Relaxed structures: Zn6ZrO8

In Zn6ZrO8, every Zr atom was replaced by Ti, Sn or Hf. Each began in the structure of Zn6ZrO8, and the atoms and the lattice relaxed within its symmetry.

Zn6ZrO8 (Fm-3m), relaxed in PBEsol (VASP):
{"group": "Fm-3m", "cell": {"a": 8.629}, "sites": [["O", "8c", 0.25, 0.25, 0.25], ["O", "24e", 0, 0, 0.2413], ["Zn", "24d", 0, 0.25, 0.25], ["Zr", "4a", 0, 0, 0]]}

Zn6ZrO8 (Fm-3m), relaxed in PBEsol+U (our DFT code):
{"group": "Fm-3m", "cell": {"a": 8.625}, "sites": [["O", "8c", 0.25, 0.25, 0.25], ["O", "24e", 0, 0, 0.241], ["Zn", "24d", 0, 0.25, 0.25], ["Zr", "4a", 0, 0, 0]]}

Zn6ZrO8 (Fm-3m), relaxed in optPBE-vdW (VASP):
{"group": "Fm-3m", "cell": {"a": 8.779}, "sites": [["O", "8c", 0.25, 0.25, 0.25], ["O", "24e", 0, 0, 0.2395], ["Zn", "24d", 0, 0.25, 0.25], ["Zr", "4a", 0, 0, 0]]}

Zn6ZrO8 (Fm-3m), relaxed in r2SCAN+D3(BJ) (our DFT code):
{"group": "Fm-3m", "cell": {"a": 8.596}, "sites": [["O", "8c", 0.25, 0.25, 0.25], ["O", "24e", 0, 0, 0.2416], ["Zn", "24d", 0, 0.25, 0.25], ["Zr", "4a", 0, 0, 0]]}

Zn6TiO8 (Fm-3m), relaxed in PBEsol+U (our DFT code):
{"group": "Fm-3m", "cell": {"a": 8.535}, "sites": [["O", "8c", 0.25, 0.25, 0.25], ["O", "24e", 0, 0, 0.2307], ["Ti", "4a", 0, 0, 0], ["Zn", "24d", 0, 0.25, 0.25]]}

Zn6TiO8 (Fm-3m), relaxed in optPBE-vdW (VASP):
{"group": "Fm-3m", "cell": {"a": 8.673}, "sites": [["O", "8c", 0.25, 0.25, 0.25], ["O", "24e", 0, 0, 0.2293], ["Ti", "4a", 0, 0, 0], ["Zn", "24d", 0, 0.25, 0.25]]}

Zn6SnO8 (Fm-3m), relaxed in PBEsol+U (our DFT code):
{"group": "Fm-3m", "cell": {"a": 8.614}, "sites": [["O", "8c", 0.25, 0.25, 0.25], ["O", "24e", 0, 0, 0.2387], ["Sn", "4a", 0, 0, 0], ["Zn", "24d", 0, 0.25, 0.25]]}

Zn6SnO8 (Fm-3m), relaxed in optPBE-vdW (VASP):
{"group": "Fm-3m", "cell": {"a": 8.769}, "sites": [["O", "8c", 0.25, 0.25, 0.25], ["O", "24e", 0, 0, 0.2376], ["Sn", "4a", 0, 0, 0], ["Zn", "24d", 0, 0.25, 0.25]]}

Zn6HfO8 (Fm-3m), relaxed in PBEsol+U (our DFT code):
{"group": "Fm-3m", "cell": {"a": 8.62}, "sites": [["Hf", "4a", 0, 0, 0], ["O", "8c", 0.25, 0.25, 0.25], ["O", "24e", 0, 0, 0.2399], ["Zn", "24d", 0, 0.25, 0.25]]}

Zn6HfO8 (Fm-3m), relaxed in optPBE-vdW (VASP):
{"group": "Fm-3m", "cell": {"a": 8.768}, "sites": [["Hf", "4a", 0, 0, 0], ["O", "8c", 0.25, 0.25, 0.25], ["O", "24e", 0, 0, 0.2377], ["Zn", "24d", 0, 0.25, 0.25]]}
